Relaxed surfaces of Te2BiSAs (R3m)

Miller indices refer to the conventional cell with roughly a = 4.1 Å, c = 29.4 Å. A slab's termination, or an adsorbate's site, needn't be the most stable one. Unless it was free, the lattice is the bulk crystal's, which may come from another functional.

A (0001) slab (2 As, 2 Bi, 2 S and 4 Te atoms), relaxed in r2SCAN+rVV10 with the first 4 atoms held:
10
Lattice="4.0815 0 0 -2.0407 3.5347 0 0 0 31.1188" pbc="T T F"
As 0 0 12.407
Te 2.041 1.178 13.947
Te 0 2.356 17.172
Bi 0 0 19.041
Te 0 0 7.244
Bi 2.041 1.178 9.102
S 0 2.356 10.883
S 2.041 1.178 20.815
As 0 2.356 22.344
Te 0 0 23.883

A (11-20) slab (6 As, 6 Bi, 6 S and 12 Te atoms), relaxed in r2SCAN+rVV10 with the first 10 atoms held:
30
Lattice="7.0693 0 0 2.3564 9.9423 0 0 0 24.6637" pbc="T T F"
Te 7.069 0.095 11.311
Bi 4.713 1.964 11.311
S 2.356 3.731 11.311
As 7.069 5.272 11.311
Te 4.713 6.812 11.311
Te 3.535 0.095 13.352
Bi 1.178 1.964 13.352
S 5.891 3.731 13.352
As 3.535 5.272 13.352
Te 8.248 6.812 13.352
Te 0.152 0.437 6.789
Bi 4.823 2.07 6.939
S 2.27 3.849 7.307
Te 4.366 6.99 7.282
As 6.51 5.482 7.368
S 5.74 3.791 8.72
Te 3.656 0.287 8.941
As 3.105 5.229 8.887
Bi 1.216 1.986 9.059
Te 7.964 6.843 9.208
Te 4.429 6.843 15.455
Bi 4.751 1.986 15.605
Te 0.122 0.287 15.723
As 6.639 5.229 15.777
S 2.205 3.791 15.944
As 2.975 5.482 17.296
S 5.805 3.849 17.357
Te 7.9 6.99 17.381
Bi 1.288 2.07 17.725
Te 3.687 0.437 17.875

A (0 1 -1 11) slab (12 As, 12 Bi, 12 S and 24 Te atoms), relaxed in r2SCAN+rVV10 with the first 24 atoms held:
60
Lattice="8.1629 0 0 2.0407 16.3346 0 0 0 27.6776" pbc="T T F"
Te 2.041 10.784 11.533
Te 6.122 10.784 11.533
Te 2.041 5.081 11.842
Te 6.122 5.081 11.842
Bi 4.081 12.856 12.299
Bi 8.163 12.856 12.299
S 2.041 14.866 12.983
S 6.122 14.866 12.983
As 2.041 0.404 13.489
As 6.122 0.404 13.489
Te 4.081 7.979 13.684
Te 8.163 7.979 13.684
Te 4.081 2.276 13.993
Te 8.163 2.276 13.993
Bi 2.041 10.052 14.45
Bi 6.122 10.052 14.45
S 4.081 12.062 15.135
S 8.163 12.062 15.135
As 2.041 13.934 15.64
As 6.122 13.934 15.64
Te 2.041 5.175 15.836
Te 6.122 5.175 15.836
Te 4.081 15.807 16.145
Te 8.163 15.807 16.145
Te 4.079 0.094 7.145
Te 8.16 0.094 7.145
Bi 2.039 2.202 7.945
Bi 6.12 2.202 7.945
S 4.079 4.104 8.8
S 8.161 4.104 8.8
Te 4.078 13.538 9.338
Te 8.16 13.538 9.338
As 2.04 6.289 9.455
As 6.122 6.289 9.455
Te 4.079 8.01 9.856
Te 8.161 8.01 9.856
Bi 2.039 15.608 10.023
Bi 6.12 15.608 10.023
S 2.039 1.45 10.4
S 6.12 1.45 10.4
As 4.081 3.365 10.987
As 8.162 3.365 10.987
Bi 4.094 7.224 16.638
Bi 8.176 7.224 16.638
S 2.132 9.233 17.528
S 6.214 9.233 17.528
As 4.085 11.35 17.995
As 8.166 11.35 17.995
Te 4.012 2.161 18.336
Te 8.093 2.161 18.336
Te 2.029 13.201 18.326
Te 6.111 13.201 18.326
Bi 1.995 4.181 18.657
Bi 6.076 4.181 18.657
S 3.905 6.718 19.407
S 7.987 6.718 19.407
As 2.441 8.447 19.699
As 6.523 8.447 19.699
Te 4.076 10.52 20.473
Te 8.157 10.52 20.473

A (01-18) slab (6 As, 6 Bi, 6 S and 12 Te atoms), relaxed in r2SCAN+rVV10 with the first 10 atoms held:
30
Lattice="4.0815 0 0 0 13.7001 0 0 0 28.4865" pbc="T T F"
Te 0 8.906 12.36
Bi 2.041 11.073 12.791
S 0 13.165 13.151
As 2.041 1.394 13.357
Te 0 3.322 13.561
Te 2.041 6.474 14.925
Bi 0 8.641 15.356
S 2.041 10.733 15.717
As 0 12.662 15.922
Te 2.041 0.89 16.126
Te 0 0.165 7.168
Bi 2.041 2.374 7.605
S 0 4.404 8.138
As 2.041 6.66 8.438
Te 0 8.427 8.538
Te 2.041 11.382 9.77
S 2.041 2.043 10.148
Bi 0 13.536 10.147
As 0 4.043 10.413
Te 2.041 5.88 10.99
Te 0 3.937 17.784
Bi 2.041 6.121 18.066
S 0 8.308 18.543
As 2.041 10.49 18.595
Te 0 12.368 18.713
Te 2.041 1.557 20.724
Bi 0 3.628 20.721
S 2.041 6.155 20.791
As 0 7.97 20.789
Te 2.041 10.014 21.206
